Relaxed point defects in Ni4Ti8Mg3ScO24 (R-3)

Each is one defect in a periodic cell, named by the atoms that it adds and removes. Nearby atoms may have rearranged, and its site needn't be the most stable one. Unless it was free, the lattice is the bulk crystal's, which may come from another functional.

One O vacancy (Mg6Ni8O47Sc2Ti16, net moment 4 μB), relaxed in r2SCAN:
79
Lattice="5.0643 8.7464 -0.0141 -5.0789 8.7548 -0.0065 5.0623 2.9018 9.2197" pbc="T T T"
Ti 0.092 2.903 0.289
Ti 2.46 7.388 0.284
Ti -2.504 7.249 0.356
Sc 0.004 11.585 0.366
O 4.22 7.177 1.039
O -3.334 8.786 1.037
O 1.485 14.668 1.043
O 1.719 2.775 1.116
O 1.547 5.941 1.132
O 1.779 8.858 1.122
O -1.11 10.134 1.097
O 4.128 10.278 1.058
O 1.841 11.504 1.1
O -0.815 13.296 1.144
O -0.679 4.465 1.157
O -0.871 7.128 1.168
Ni 5.049 8.746 2.001
Ni 2.534 13.113 2.031
Ni 2.512 4.4 2.076
Ni -0.046 8.765 2.073
Ti 0.009 5.826 2.5
Mg -2.551 10.192 2.541
Mg 2.524 10.224 2.541
Mg -0.026 14.616 2.6
O 3.269 14.508 3.448
O 0.957 4.333 3.478
O 3.215 5.789 3.519
O 0.791 7.359 3.481
O -1.555 8.676 3.5
O 3.498 8.67 3.463
O 0.677 10.142 3.494
O 5.768 10.132 3.456
O -1.706 11.83 3.49
O 3.371 11.811 3.515
O 0.974 13.031 3.465
O 0.827 16.214 3.489
Ti 2.534 7.352 4.321
Ti 5.064 11.632 4.288
Ti -0.007 11.676 4.313
Ti 2.535 16.039 4.324
Ti 2.553 4.367 4.881
Ti 5.1 8.717 4.856
Ti -0.079 8.771 4.903
Ti 2.51 13.1 4.889
O 4.205 4.256 5.654
O 1.761 5.898 5.748
O 4.065 7.398 5.707
O 1.68 8.603 5.662
O 6.757 8.58 5.704
O 4.403 10.287 5.676
O 1.531 11.73 5.72
O 6.625 11.748 5.667
O 4.226 13.016 5.706
O 1.785 14.629 5.659
O 4.066 16.021 5.744
O -0.704 10.288 5.765
Mg 2.599 10.209 6.531
Mg 5.055 5.808 6.637
Mg 7.602 10.227 6.652
Ti 5.082 14.582 6.693
Ni 2.475 7.321 7.143
Ni 5.105 11.671 7.137
Ni 2.493 15.978 7.134
Ni 0.003 11.632 7.182
O 5.942 13.283 8.025
O 3.493 14.428 8.023
O 5.697 16.012 8.033
O 3.513 5.799 8.081
O 5.822 7.058 8.068
O 3.102 8.976 8.08
O 6.116 10.246 8.075
O 3.205 11.516 8.065
O 8.361 11.596 8.126
O 0.812 13.211 8.124
O 3.301 17.613 8.073
Sc 5.031 8.73 8.763
Ti 2.522 13.026 8.878
Ti 7.679 13.186 8.889
Ti 4.831 17.364 9.033
